Relaxed point defects in HfTaN2 (Pbcm)

Each is one defect in a periodic cell, named by the atoms that it adds and removes. Nearby atoms may have rearranged, and its site needn't be the most stable one. Unless it was free, the lattice is the bulk crystal's, which may come from another functional.

One interstitial Br atom (BrHf16N32Ta16), relaxed in r2SCAN with the lattice free:
65
Lattice="6.1451 5.4318 5.5655 -6.1748 -5.3926 5.5609 6.1216 -5.3656 5.5279" pbc="T T T"
Hf 0.694 0.446 1.408
N 0.734 -1.322 2.786
N 2.278 1.287 2.775
Ta -2.379 -3.149 4.116
Hf 0.719 -3.11 4.14
Ta 3.775 -3.11 4.136
Ta 2.259 -0.526 4.161
Ta 3.776 1.94 4.155
N -3.882 -4.104 5.497
N -0.878 -4.023 5.541
N 2.295 -3.952 5.563
N 5.26 -3.964 5.553
N 0.734 -1.314 5.561
N 3.749 -1.337 5.553
N 2.288 1.378 5.566
N 5.329 1.351 5.569
Ta -2.38 -4.944 6.906
Hf 0.748 -4.921 6.946
Ta 3.75 -4.884 6.932
Hf -0.811 -2.305 6.945
Ta 2.275 -2.173 6.924
Hf 5.307 -2.218 6.938
Hf 0.774 0.527 6.936
Ta 3.789 0.521 6.931
Hf 5.294 3.204 6.95
Hf 6.874 0.501 6.953
N -0.873 -4.324 8.241
N -2.42 -6.725 8.318
N 0.779 -6.7 8.324
N 3.738 -6.688 8.321
N 2.291 -4.001 8.322
N 5.255 -3.989 8.319
N 3.764 -1.273 8.307
N 6.88 -1.288 8.329
N 0.943 -1.187 8.255
N 2.308 1.414 8.291
N 5.3 1.405 8.312
N 8.403 1.529 8.298
N -1.072 -2.187 9.131
Hf 0.708 -3.086 9.629
Hf 0.722 -8.483 9.661
Hf -0.844 -5.879 9.738
Ta 2.283 -5.857 9.729
Hf 5.285 -5.788 9.708
Ta 3.755 -3.095 9.662
Hf 6.896 -3.069 9.677
Ta 2.298 -0.376 9.701
Hf 5.3 -0.367 9.71
Ta 8.296 -0.3 9.909
N 3.735 -6.878 10.975
N 2.158 -3.893 11.047
N 5.39 -3.849 11.029
N 0.748 -6.698 11.102
N 0.752 -1.283 11.117
N 6.874 -1.275 11.113
N 3.735 -1.241 11.075
N 9.884 -1.17 11.175
Ta 3.781 -4.35 12.159
Ta 2.118 -7.843 12.333
Ta 2.224 -2.064 12.501
Hf 5.332 -2.091 12.492
Ta 8.436 -2.107 12.483
Br 3.448 -6.212 13.538
N 5.276 -3.93 13.838
Hf 5.397 -5.673 15.32
